Relaxed surfaces of Cs2LiNbO4 (Cmc21)

Miller indices refer to the conventional cell with roughly a = 6.2 Å, b = 12.5 Å, c = 8.3 Å. A slab's termination, or an adsorbate's site, needn't be the most stable one. Unless it was free, the lattice is the bulk crystal's, which may come from another functional.

A (010) slab (8 Cs, 4 Li, 4 Nb and 16 O atoms), relaxed in r2SCAN:
32
Lattice="6.2083 0 0 0 8.3529 0 0 0 27.4618" pbc="T T F"
Cs 0 0.013 8.354
Cs 3.104 3.076 8.869
O 3.104 0.118 9.106
O 1.573 5.848 9.263
O 4.636 5.848 9.263
Li 0 4.87 9.377
O 0 2.968 9.485
Nb 3.104 6.75 9.783
Li 3.104 0.718 11.2
Nb 0 2.54 11.308
O 3.104 7.052 11.61
O 1.524 1.567 11.715
O 4.684 1.567 11.715
O 0 4.086 12.295
Cs 0 7.058 12.268
Cs 3.104 4.229 13.065
Cs 3.104 0.052 14.396
Cs 0 2.881 15.193
O 0 8.263 15.167
O 1.524 5.744 15.747
O 4.684 5.744 15.747
O 3.104 2.875 15.852
Nb 0 6.716 16.154
Li 3.104 4.894 16.262
Nb 3.104 2.573 17.679
O 0 7.145 17.977
Li 0 0.694 18.085
O 1.573 1.671 18.198
O 4.636 1.671 18.198
O 3.104 4.294 18.355
Cs 3.104 7.253 18.593
Cs 0 4.19 19.108
